Relaxed structures from a DFT study of these cases:
- tricarbonyl(1,3-cyclohexadiene)ruthenium adsorbed on a full inhibitor layer of bis(dimethylamino)dimethylsilane (bound by SiMe2(NMe2)2 → SiC6H17N2* + ½ H2; 1.9 per nm²) on bare Ru(0001)
- the reaction Ru(chd)(CO)3 → Ru(chd)(CO)2* + CO* (Ru(chd)(CO)3 = tricarbonyl(1,3-cyclohexadiene)ruthenium) at a full inhibitor layer of bis(dimethylamino)dimethylsilane (bound by SiMe2(NMe2)2 → SiC6H17N2* + ½ H2; 1.9 per nm²) on bare Ru(0001)
- the reaction Ru(chd)(CO)3 → Ru(chd)(CO)3* (between the inhibitors; Ru(chd)(CO)3 = tricarbonyl(1,3-cyclohexadiene)ruthenium) at a full inhibitor layer of bis(dimethylamino)dimethylsilane (bound by SiMe2(NMe2)2 → SiC6H17N2* + ½ H2; 1.9 per nm²) on bare Ru(0001)
- the reaction Ru(chd)(CO)3 → C9H7O3Ru* + H* (by C-H scission; Ru(chd)(CO)3 = tricarbonyl(1,3-cyclohexadiene)ruthenium) at a full inhibitor layer of bis(dimethylamino)dimethylsilane (bound by SiMe2(NMe2)2 → SiC6H17N2* + ½ H2; 1.9 per nm²) on bare Ru(0001)
- the reaction [C6H17N2Si]* + Ru(chd)(CO)3 → [C6H17N2Si]Ru(chd)(CO)2* + CO (Ru(chd)(CO)3 = tricarbonyl(1,3-cyclohexadiene)ruthenium) at a full inhibitor layer of bis(dimethylamino)dimethylsilane (bound by SiMe2(NMe2)2 → SiC6H17N2* + ½ H2; 1.9 per nm²) on bare Ru(0001)
- tricarbonyl(1,3-cyclohexadiene)ruthenium adsorbed on a full inhibitor layer of bis(dimethylamino)dimethylsilane (bound by SiMe2(NMe2)2 → SiC6H17N2* + ½ H2; 1.9 per nm²), less one molecule per cell, on bare Ru(0001)
- the reaction Ru(chd)(CO)3 → Ru(chd)(CO)2* + CO* (Ru(chd)(CO)3 = tricarbonyl(1,3-cyclohexadiene)ruthenium) at a full inhibitor layer of bis(dimethylamino)dimethylsilane (bound by SiMe2(NMe2)2 → SiC6H17N2* + ½ H2; 1.9 per nm²), less one molecule per cell, on bare Ru(0001)

They can include metastable forms and reference structures, such as a clean host or a free molecule. Learned potentials proposed many of the starting structures, and made any amorphous part.

A slab (C27H59N6O3Ru101Si3), relaxed in r2SCAN+rVV10 with the first 50 atoms held:
199
Lattice="13.485 0 0 -6.7425 11.6784 0 0 0 30" pbc="T T F"
Ru 0 1.557 6
Ru 2.697 1.557 6
Ru 5.394 1.557 6
Ru 8.091 1.557 6
Ru 10.788 1.557 6
Ru -1.349 3.893 6
Ru 1.348 3.893 6
Ru 4.045 3.893 6
Ru 6.742 3.893 6
Ru 9.439 3.893 6
Ru -2.697 6.229 6
Ru 0 6.229 6
Ru 2.697 6.229 6
Ru 5.394 6.229 6
Ru 8.091 6.229 6
Ru -4.046 8.564 6
Ru -1.349 8.564 6
Ru 1.348 8.564 6
Ru 4.045 8.564 6
Ru 6.742 8.564 6
Ru -5.394 10.9 6
Ru -2.697 10.9 6
Ru 0 10.9 6
Ru 2.697 10.9 6
Ru 5.394 10.9 6
Ru 1.348 0.779 8.126
Ru 4.045 0.779 8.126
Ru 6.742 0.779 8.126
Ru 9.439 0.779 8.126
Ru 12.136 0.779 8.126
Ru 0 3.114 8.126
Ru 2.697 3.114 8.126
Ru 5.394 3.114 8.126
Ru 8.091 3.114 8.126
Ru 10.788 3.114 8.126
Ru -1.349 5.45 8.126
Ru 1.348 5.45 8.126
Ru 4.045 5.45 8.126
Ru 6.742 5.45 8.126
Ru 9.439 5.45 8.126
Ru -2.697 7.786 8.126
Ru 0 7.786 8.126
Ru 2.697 7.786 8.126
Ru 5.394 7.786 8.126
Ru 8.091 7.786 8.126
Ru -4.046 10.121 8.126
Ru -1.349 10.121 8.126
Ru 1.348 10.121 8.126
Ru 4.045 10.121 8.126
Ru 6.742 10.121 8.126
Ru 5.383 1.554 10.234
Ru 8.077 1.565 10.242
Ru 10.812 1.559 10.249
Ru 9.445 3.888 10.245
Ru -0.01 6.219 10.23
Ru 2.715 6.22 10.249
Ru 1.343 8.557 10.232
Ru 4.056 8.558 10.232
Ru 6.742 8.552 10.213
Ru -5.399 10.907 10.25
Ru -2.7 10.903 10.241
Ru 2.676 10.906 10.238
Ru 5.394 10.905 10.237
Ru 0.005 1.561 10.256
Ru 2.687 1.565 10.259
Ru -1.34 3.89 10.271
Ru 1.349 3.883 10.263
Ru 4.059 3.883 10.259
Ru 6.739 3.904 10.254
Ru -2.684 6.222 10.263
Ru 5.401 6.229 10.268
Ru 8.096 6.229 10.25
Ru -4.051 8.567 10.253
Ru -1.357 8.573 10.252
Ru -0.023 10.893 10.255
Ru 1.373 0.764 12.333
Ru 4.056 0.765 12.273
Ru 6.739 0.763 12.264
Ru 9.415 0.835 12.331
Ru 2.704 3.095 12.278
Ru 8.123 3.131 12.258
Ru 10.777 3.145 12.287
Ru 4.054 5.419 12.335
Ru 1.345 5.462 12.272
Ru 9.478 5.461 12.286
Ru -2.724 7.789 12.291
Ru -0.019 7.765 12.287
Ru 2.691 7.788 12.29
Ru 8.111 7.783 12.271
Ru -4.015 10.108 12.277
Ru 1.317 10.113 12.277
Ru 4.024 10.158 12.323
Ru 12.105 0.752 12.39
Ru -0.018 3.129 12.425
Ru 5.44 3.067 12.364
Ru -1.305 5.469 12.376
Ru 6.792 5.488 12.371
Ru 5.397 7.816 12.366
Ru -1.353 10.094 12.399
Ru 6.786 10.075 12.384
H 1.268 11.649 13.295
C 4.199 8.753 13.831
C 10.894 0.185 13.973
H 1.204 5.907 14.122
C 0.067 6.124 14.06
C 7.174 10.928 14.074
O 3.159 8.203 14.337
H 0.015 7.174 14.436
O 9.951 0.829 14.485
C 4.051 5.33 14.466
H 0.106 9.329 14.54
C -0.782 9.985 14.491
H 7.763 2.507 14.648
N 5.654 2.883 14.619
N 6.95 5.537 14.632
O -5.389 11.585 14.553
H 4.522 1.095 14.74
H 8.572 4.151 14.689
H 9.001 5.861 14.722
H 7.517 7.576 14.749
Ru 5.242 10.399 14.683
H -0.389 10.98 14.722
H 3.569 2.591 14.759
N -0.076 3.324 14.786
H 1.982 3.662 14.848
H 3.188 4.771 14.814
H 3.903 6.349 14.824
H -3.308 7.867 14.827
H 6.749 1.111 14.921
H 1.515 1.95 14.888
H -4.179 9.389 14.947
H 10.672 4.692 15.033
H 5.797 7.292 15.029
C 4.482 2.129 15.113
C 6.845 2.177 15.134
H 11.46 2.545 15.1
C 8.28 5.119 15.088
H -0.714 1.369 15.172
C 1.269 2.945 15.246
Si 5.534 4.586 15.171
C 6.792 6.893 15.209
C -1.003 2.382 15.434
Si -0.46 4.994 15.43
C -3.507 8.719 15.491
C -2.245 5.065 15.884
Si -1.901 9.559 15.914
H -2.514 6.11 16.052
H 2.095 6.269 16.086
H 2.85 10.313 16.137
H 4.469 2.074 16.207
H 6.941 2.302 16.221
H 8.347 5.105 16.185
H 1.342 2.947 16.342
H 6.99 6.868 16.285
H 0.969 8.75 16.276
H -4.052 8.344 16.361
C 3.878 10.093 16.412
H -0.956 2.483 16.53
H 11.162 0.539 16.556
H 3.756 7.958 16.609
C 4.754 11.191 16.601
C 6.116 10.828 16.737
H -4.395 10.88 16.67
H -2.515 4.484 16.766
N -2.312 11.006 16.805
H -6.61 11.602 16.753
H 2.523 4.771 16.943
N 0.447 5.24 16.894
C 1.839 5.633 16.933
N -1.015 8.463 16.951
C 5.582 4.569 17.054
C 0.406 8.622 17.203
C 4.089 8.821 17.198
H -0.29 11.459 17.16
C 6.448 9.543 17.338
C -3.63 11.285 17.328
H 2.942 0.693 17.389
H 5.286 5.554 17.423
H 4.863 3.854 17.46
H 6.559 4.333 17.483
C 5.504 8.633 17.63
H 7.487 9.361 17.598
C -1.27 11.58 17.63
H 0.781 7.726 17.697
H 5.31 0.978 17.78
H 2.043 6.204 17.847
H 0.638 9.475 17.863
H -2.761 7.927 18.004
C 0.068 4.615 18.149
H 3.425 8.829 18.08
H -0.987 4.348 18.163
H 5.763 7.722 18.159
C -1.686 8.021 18.162
H -3.782 10.88 18.343
H 0.652 3.703 18.352
H -1.307 7.038 18.466
H -1.221 11.125 18.633
H 0.252 5.304 18.983
H -1.533 8.711 19.008

A slab (C27H59N6O3Ru101Si3), relaxed in r2SCAN+rVV10 with the first 50 atoms held:
199
Lattice="13.485 0 0 -6.7425 11.6784 0 0 0 30" pbc="T T F"
Ru 0 1.557 6
Ru 2.697 1.557 6
Ru 5.394 1.557 6
Ru 8.091 1.557 6
Ru 10.788 1.557 6
Ru -1.349 3.893 6
Ru 1.348 3.893 6
Ru 4.045 3.893 6
Ru 6.742 3.893 6
Ru 9.439 3.893 6
Ru -2.697 6.229 6
Ru 0 6.229 6
Ru 2.697 6.229 6
Ru 5.394 6.229 6
Ru 8.091 6.229 6
Ru -4.046 8.564 6
Ru -1.349 8.564 6
Ru 1.348 8.564 6
Ru 4.045 8.564 6
Ru 6.742 8.564 6
Ru -5.394 10.9 6
Ru -2.697 10.9 6
Ru 0 10.9 6
Ru 2.697 10.9 6
Ru 5.394 10.9 6
Ru 1.348 0.779 8.126
Ru 4.045 0.779 8.126
Ru 6.742 0.779 8.126
Ru 9.439 0.779 8.126
Ru 12.136 0.779 8.126
Ru 0 3.114 8.126
Ru 2.697 3.114 8.126
Ru 5.394 3.114 8.126
Ru 8.091 3.114 8.126
Ru 10.788 3.114 8.126
Ru -1.349 5.45 8.126
Ru 1.348 5.45 8.126
Ru 4.045 5.45 8.126
Ru 6.742 5.45 8.126
Ru 9.439 5.45 8.126
Ru -2.697 7.786 8.126
Ru 0 7.786 8.126
Ru 2.697 7.786 8.126
Ru 5.394 7.786 8.126
Ru 8.091 7.786 8.126
Ru -4.046 10.121 8.126
Ru -1.349 10.121 8.126
Ru 1.348 10.121 8.126
Ru 4.045 10.121 8.126
Ru 6.742 10.121 8.126
Ru 8.076 1.572 10.232
Ru 9.443 3.885 10.244
Ru -0.01 6.219 10.212
Ru 8.093 6.228 10.249
Ru -4.054 8.558 10.246
Ru -1.347 8.562 10.247
Ru 4.057 8.558 10.228
Ru 6.74 8.552 10.208
Ru -5.397 10.902 10.249
Ru -2.683 10.893 10.214
Ru 0.003 10.896 10.247
Ru 2.682 10.911 10.22
Ru 5.398 10.907 10.245
Ru -0.004 1.564 10.266
Ru 2.692 1.563 10.273
Ru 5.393 1.557 10.26
Ru 10.809 1.558 10.256
Ru -1.34 3.891 10.271
Ru 1.35 3.879 10.265
Ru 4.059 3.887 10.263
Ru 6.736 3.905 10.26
Ru -2.684 6.22 10.258
Ru 2.713 6.222 10.253
Ru 5.397 6.23 10.268
Ru 1.345 8.567 10.252
Ru 4.059 0.739 12.287
Ru 1.348 0.788 12.328
Ru 6.758 0.775 12.267
Ru 9.386 0.815 12.301
Ru 2.698 3.112 12.288
Ru 8.117 3.117 12.258
Ru 10.783 3.144 12.287
Ru 1.342 5.46 12.267
Ru 9.48 5.463 12.284
Ru -2.731 7.766 12.283
Ru -0.017 7.774 12.323
Ru 2.696 7.789 12.294
Ru 8.113 7.788 12.271
Ru -4.003 10.098 12.272
Ru 1.314 10.127 12.281
Ru 4.007 10.164 12.323
Ru 12.089 0.755 12.424
Ru -0.017 3.134 12.435
Ru 5.421 3.079 12.373
Ru 4.052 5.429 12.35
Ru -1.317 5.474 12.368
Ru 6.788 5.489 12.359
Ru 5.397 7.823 12.362
Ru -1.378 10.129 12.401
Ru 6.778 10.08 12.384
H -0.033 9.325 13.344
C 4.203 8.752 13.828
C 10.772 0.125 13.953
C 0.046 6.145 14.018
C 7.075 11.053 14.037
H 1.176 5.879 14.103
H -3.703 10.417 14.123
C -2.6 10.739 14.08
H 4.055 0.175 14.241
O 3.17 8.204 14.346
H 0.025 7.203 14.39
O 1.217 0.1 14.508
O 9.773 0.702 14.451
H 3.551 2.292 14.514
C 4.072 5.382 14.494
N 6.976 5.562 14.604
H 9.043 5.776 14.592
H 7.648 2.411 14.709
N 5.574 2.932 14.681
H 8.512 4.087 14.686
H 7.601 7.584 14.656
Ru 5.217 10.427 14.675
H 6.532 1.058 14.79
N -0.101 3.369 14.825
H 3.206 4.829 14.848
H 3.924 6.408 14.828
H 1.956 3.734 14.943
H 1.501 2.025 15.036
C 8.295 5.096 15.03
H 5.883 7.352 15.001
H 0.412 10.625 15.029
C 6.698 2.089 15.135
H 11.427 2.575 15.059
H 10.631 4.623 15.078
H -0.744 1.411 15.191
Si 5.564 4.646 15.193
C 6.874 6.931 15.159
H -3.499 8.007 15.164
C 4.324 2.378 15.28
C 1.234 3.029 15.344
C -1.048 2.422 15.439
Si -0.505 5.05 15.395
H 1.208 9.159 15.595
H 4.514 1.389 15.694
H -4.63 9.182 15.803
Si -2.323 10.054 15.845
C -2.284 5.101 15.87
H -2.602 6.143 15.94
H 1.947 6.539 15.939
C 0.489 9.94 15.876
C -3.645 8.738 15.969
H 3.934 3 16.092
H 8.412 5.151 16.121
H 6.776 2.073 16.23
H 7.113 6.929 16.227
N -0.793 9.364 16.21
H 2.891 10.201 16.158
H 1.266 3.083 16.442
C 3.925 10.046 16.426
H 11.07 0.527 16.549
H -1.052 2.527 16.536
H -4.64 11.476 16.547
H 3.952 7.907 16.618
C 4.727 11.201 16.599
H 0.069 0.061 16.731
H 0.918 10.497 16.726
C 6.106 10.919 16.73
H -2.509 4.602 16.813
N 0.394 5.423 16.831
C 1.721 6 16.858
H -3.673 8.213 16.926
H 2.505 5.241 17.014
N -2.62 11.277 17.046
C 5.717 4.67 17.075
C 4.219 8.79 17.211
C 2.798 0.103 17.326
H -0.035 7.724 17.279
H 2.787 1.203 17.36
H 6.718 4.406 17.425
H 5.496 5.676 17.439
C -0.705 8.572 17.429
C 6.516 9.673 17.367
H 5.015 3.995 17.568
H 1.802 6.716 17.687
H -1.678 8.17 17.71
C 5.637 8.703 17.663
H 7.558 9.571 17.651
H -0.646 11.401 17.745
C 5.098 0.073 17.999
H 5.123 1.174 18.021
H -0.943 4.441 18.136
C 0.044 4.898 18.136
H 3.547 8.748 18.086
H 5.954 7.823 18.213
H -0.327 9.166 18.276
H -4.321 11.425 18.297
H 0.766 4.138 18.476
H 0.045 5.701 18.886
H -1.876 11.417 19.022

A slab (C18H51N6Ru100Si3), relaxed in r2SCAN+rVV10 with the first 50 atoms held:
178
Lattice="13.485 0 0 -6.7425 11.6784 0 0 0 25" pbc="T T F"
Ru 0 1.557 6
Ru 2.697 1.557 6
Ru 5.394 1.557 6
Ru 8.091 1.557 6
Ru 10.788 1.557 6
Ru -1.349 3.893 6
Ru 1.348 3.893 6
Ru 4.045 3.893 6
Ru 6.742 3.893 6
Ru 9.439 3.893 6
Ru -2.697 6.229 6
Ru 0 6.229 6
Ru 2.697 6.229 6
Ru 5.394 6.229 6
Ru 8.091 6.229 6
Ru -4.046 8.564 6
Ru -1.349 8.564 6
Ru 1.348 8.564 6
Ru 4.045 8.564 6
Ru 6.742 8.564 6
Ru -5.394 10.9 6
Ru -2.697 10.9 6
Ru 0 10.9 6
Ru 2.697 10.9 6
Ru 5.394 10.9 6
Ru 1.348 0.779 8.126
Ru 4.045 0.779 8.126
Ru 6.742 0.779 8.126
Ru 9.439 0.779 8.126
Ru 12.136 0.779 8.126
Ru 0 3.114 8.126
Ru 2.697 3.114 8.126
Ru 5.394 3.114 8.126
Ru 8.091 3.114 8.126
Ru 10.788 3.114 8.126
Ru -1.349 5.45 8.126
Ru 1.348 5.45 8.126
Ru 4.045 5.45 8.126
Ru 6.742 5.45 8.126
Ru 9.439 5.45 8.126
Ru -2.697 7.786 8.126
Ru 0 7.786 8.126
Ru 2.697 7.786 8.126
Ru 5.394 7.786 8.126
Ru 8.091 7.786 8.126
Ru -4.046 10.121 8.126
Ru -1.349 10.121 8.126
Ru 1.348 10.121 8.126
Ru 4.045 10.121 8.126
Ru 6.742 10.121 8.126
Ru 8.088 1.557 10.243
Ru 10.789 1.56 10.242
Ru -2.702 6.219 10.24
Ru -0.016 6.219 10.239
Ru -4.046 8.566 10.249
Ru -1.345 8.566 10.242
Ru 6.742 8.571 10.229
Ru -5.395 10.898 10.249
Ru -2.677 10.893 10.228
Ru 0.001 10.901 10.249
Ru 2.698 10.901 10.248
Ru 0.003 1.558 10.254
Ru 2.702 1.558 10.256
Ru 5.396 1.564 10.279
Ru -1.345 3.889 10.252
Ru 1.345 3.881 10.261
Ru 4.056 3.893 10.268
Ru 6.734 3.905 10.277
Ru 9.437 3.894 10.253
Ru 2.71 6.226 10.251
Ru 5.396 6.217 10.254
Ru 8.087 6.223 10.253
Ru 1.348 8.565 10.259
Ru 4.035 8.568 10.253
Ru 5.392 10.899 10.252
Ru 4.039 0.747 12.325
Ru 12.128 0.739 12.294
Ru 1.341 0.762 12.282
Ru 6.783 0.767 12.282
Ru 9.444 0.774 12.291
Ru 2.706 3.08 12.285
Ru 8.131 3.102 12.293
Ru 10.758 3.115 12.279
Ru 1.316 5.473 12.291
Ru 4.009 5.455 12.345
Ru 9.465 5.464 12.288
Ru -2.713 7.752 12.279
Ru 0.001 7.803 12.293
Ru 2.685 7.818 12.291
Ru 5.386 7.827 12.28
Ru 8.128 7.812 12.262
Ru -4.042 10.107 12.327
Ru 1.354 10.127 12.305
Ru 4.028 10.135 12.301
Ru 6.744 10.128 12.285
Ru -0.017 3.052 12.395
Ru 5.415 3.109 12.405
Ru -1.318 5.451 12.358
Ru 6.769 5.517 12.377
Ru -1.352 10.102 12.375
C -2.596 10.657 14.035
H 0.994 5.537 14.206
C -0.132 5.752 14.156
H -3.678 10.246 14.18
H 4.017 0.079 14.267
H 5.224 7.581 14.323
H 7.848 3.38 14.458
C 3.788 5.428 14.486
H -0.216 6.77 14.565
H 6.946 8.094 14.552
H 12.773 0.83 14.719
N -0.18 2.878 14.708
N 5.741 3.211 14.71
H 10.367 4.163 14.74
N 6.656 5.996 14.652
H 1.504 1.613 14.806
H 7.251 1.745 14.772
H 11.391 1.945 14.77
H 3.015 4.718 14.786
H 3.473 6.405 14.871
H 8.67 6.548 14.858
C 6.176 7.379 14.861
C 7.113 2.793 15.036
H 1.859 3.335 14.991
H -2.513 7.52 15.037
H 1.536 10.487 15.025
C 12.407 1.783 15.132
H 0.162 11.581 15.094
H 5.073 1.28 15.187
H 3.804 2.509 15.216
Si 5.366 4.893 15.203
C 1.148 2.55 15.251
Si -0.749 4.489 15.36
H 8.327 4.912 15.403
C 7.939 5.92 15.377
C 4.845 2.305 15.462
Si -1.926 9.881 15.638
C 0.666 10.781 15.636
C 10.906 4.387 15.668
H 1.239 8.186 15.724
C -2.757 8.223 15.843
H -3.84 8.374 15.822
N -0.234 9.675 15.827
H 5.946 7.573 15.92
H -2.916 5.364 16.021
H -4.236 11.521 15.96
H 7.343 2.918 16.105
H 12.392 1.687 16.229
H 1.628 5.849 16.227
H 1.119 2.44 16.345
H 10.631 3.636 16.411
H 7.827 6.283 16.408
C 0.433 8.527 16.391
H 5 2.397 16.544
H -0.256 7.697 16.548
H 1.047 11.186 16.59
H -2.502 7.761 16.801
N -0.043 4.776 16.923
N -2.417 11 16.879
C -3.754 11.547 16.939
C 5.415 4.941 17.088
C 1.284 5.323 17.116
H 3.006 0.916 17.276
H 2.024 4.541 17.355
H 5.378 5.977 17.434
H 0.895 8.769 17.362
H 4.54 4.442 17.508
H 6.304 4.482 17.528
H -4.398 10.995 17.642
H 1.286 6.037 17.95
H -1.526 3.754 18.017
C -0.521 4.152 18.141
H -0.768 10.599 18.102
C -1.77 11.019 18.173
H 5.058 0.371 18.549
H 0.134 3.326 18.463
H -2.331 10.446 18.929
H -0.546 4.88 18.962

A slab (C21H42N4O3Ru101Si2), relaxed in r2SCAN+rVV10 with the first 50 atoms held:
173
Lattice="13.485 0 0 -6.7425 11.6784 0 0 0 27.5" pbc="T T F"
Ru 0 1.557 6
Ru 2.697 1.557 6
Ru 5.394 1.557 6
Ru 8.091 1.557 6
Ru 10.788 1.557 6
Ru -1.349 3.893 6
Ru 1.348 3.893 6
Ru 4.045 3.893 6
Ru 6.742 3.893 6
Ru 9.439 3.893 6
Ru -2.697 6.229 6
Ru 0 6.229 6
Ru 2.697 6.229 6
Ru 5.394 6.229 6
Ru 8.091 6.229 6
Ru -4.046 8.564 6
Ru -1.349 8.564 6
Ru 1.348 8.564 6
Ru 4.045 8.564 6
Ru 6.742 8.564 6
Ru -5.394 10.9 6
Ru -2.697 10.9 6
Ru 0 10.9 6
Ru 2.697 10.9 6
Ru 5.394 10.9 6
Ru 1.348 0.779 8.126
Ru 4.045 0.779 8.126
Ru 6.742 0.779 8.126
Ru 9.439 0.779 8.126
Ru 12.136 0.779 8.126
Ru 0 3.114 8.126
Ru 2.697 3.114 8.126
Ru 5.394 3.114 8.126
Ru 8.091 3.114 8.126
Ru 10.788 3.114 8.126
Ru -1.349 5.45 8.126
Ru 1.348 5.45 8.126
Ru 4.045 5.45 8.126
Ru 6.742 5.45 8.126
Ru 9.439 5.45 8.126
Ru -2.697 7.786 8.126
Ru 0 7.786 8.126
Ru 2.697 7.786 8.126
Ru 5.394 7.786 8.126
Ru 8.091 7.786 8.126
Ru -4.046 10.121 8.126
Ru -1.349 10.121 8.126
Ru 1.348 10.121 8.126
Ru 4.045 10.121 8.126
Ru 6.742 10.121 8.126
Ru 5.389 1.561 10.213
Ru 5.404 6.214 10.243
Ru 8.089 6.223 10.243
Ru -4.044 8.563 10.245
Ru -1.342 8.569 10.246
Ru 1.336 8.555 10.227
Ru 6.747 8.566 10.243
Ru -5.4 10.905 10.235
Ru -2.703 10.92 10.219
Ru -0.006 10.895 10.227
Ru 2.707 10.902 10.243
Ru 5.396 10.91 10.249
Ru 8.068 1.544 10.259
Ru -0.013 1.567 10.274
Ru 2.688 1.565 10.254
Ru 10.805 1.564 10.28
Ru -1.341 3.882 10.259
Ru 1.345 3.888 10.262
Ru 4.059 3.888 10.256
Ru 6.731 3.891 10.278
Ru 9.446 3.886 10.253
Ru -2.697 6.22 10.261
Ru 2.71 6.215 10.253
Ru 0 6.255 10.27
Ru 4.047 8.567 10.25
Ru 1.387 0.777 12.284
Ru 4.044 0.757 12.274
Ru 9.441 0.775 12.31
Ru 2.687 3.107 12.281
Ru 8.098 3.119 12.275
Ru 10.753 3.114 12.344
Ru 4.045 5.445 12.335
Ru 9.432 5.443 12.272
Ru -1.348 5.459 12.295
Ru 1.362 5.451 12.27
Ru -2.743 7.754 12.323
Ru 2.747 7.757 12.293
Ru 5.41 7.817 12.259
Ru 8.094 7.822 12.265
Ru -4.079 10.145 12.266
Ru 4.097 10.102 12.278
Ru 6.757 10.085 12.267
Ru 6.715 0.701 12.37
Ru 12.17 0.742 12.38
Ru 5.414 3.08 12.387
Ru 0.025 3.154 12.411
Ru 6.779 5.488 12.379
Ru -1.453 10.136 12.368
Ru 1.392 10.111 12.378
Ru 0.002 7.785 12.472
C 1.423 8.555 13.831
C 1.102 11.581 13.842
C -1.672 8.904 13.983
H -1.554 5.086 14.392
O 2.401 8.012 14.408
O 8.729 0.465 14.522
H 1.066 0.758 14.479
C 10.467 2.963 14.472
C 3.956 5.618 14.474
O -2.601 8.226 14.458
N 12.42 0.631 14.649
N 6.851 5.72 14.645
Ru -0.003 9.753 14.647
H 3.328 2.985 14.662
N 5.431 3.087 14.679
N -0.195 3.453 14.745
H 0.144 5.542 14.748
H 5.814 7.596 14.679
H 7.584 7.702 14.713
H 7.154 10.809 14.739
H 4.144 1.423 14.776
H 9.613 2.347 14.754
H 8.946 5.869 14.761
H 3.962 6.669 14.756
H 4.896 10.355 14.784
H 7.478 2.558 14.885
H 10.322 3.952 14.914
H 8.316 4.226 14.945
H 3.01 5.235 14.86
C 0.29 0.186 15.013
C -0.657 4.838 14.991
H 6.336 1.255 15.082
C 4.169 2.466 15.119
C 6.72 7.13 15.079
Si 11.991 2.296 15.188
H 1.737 4.067 15.249
Si 5.396 4.809 15.187
C 8.136 5.262 15.197
H 3.726 11.626 15.186
C 6.508 2.305 15.305
C 4.764 11.325 15.286
H 1.465 2.338 15.464
C 1.017 3.318 15.572
H -0.942 4.989 16.044
H 0.472 0.285 16.094
H 0.768 7.486 16.144
H 4.065 2.479 16.215
H 6.704 7.201 16.177
H -1.77 11.488 16.162
H 8.169 5.387 16.288
H 5.018 11.202 16.347
H 6.525 2.448 16.395
C 0.206 8.391 16.355
C -1.186 10.598 16.379
H 7.443 0.058 16.56
H 0.791 3.496 16.631
H -1.67 7.403 16.595
H -2.888 9.332 16.611
C 0.979 9.576 16.559
H 2.063 9.588 16.563
C 0.212 10.77 16.558
C 11.936 2.22 17.07
C 5.446 4.829 17.072
C -1.102 8.197 17.083
C -1.922 9.493 17.093
H 11.021 1.71 17.379
H 5.263 5.847 17.422
H -0.706 1.703 17.536
H -1.59 3.228 17.493
H 4.646 4.212 17.487
H 6.385 4.49 17.515
H -0.889 7.855 18.105
H -2.132 9.816 18.122
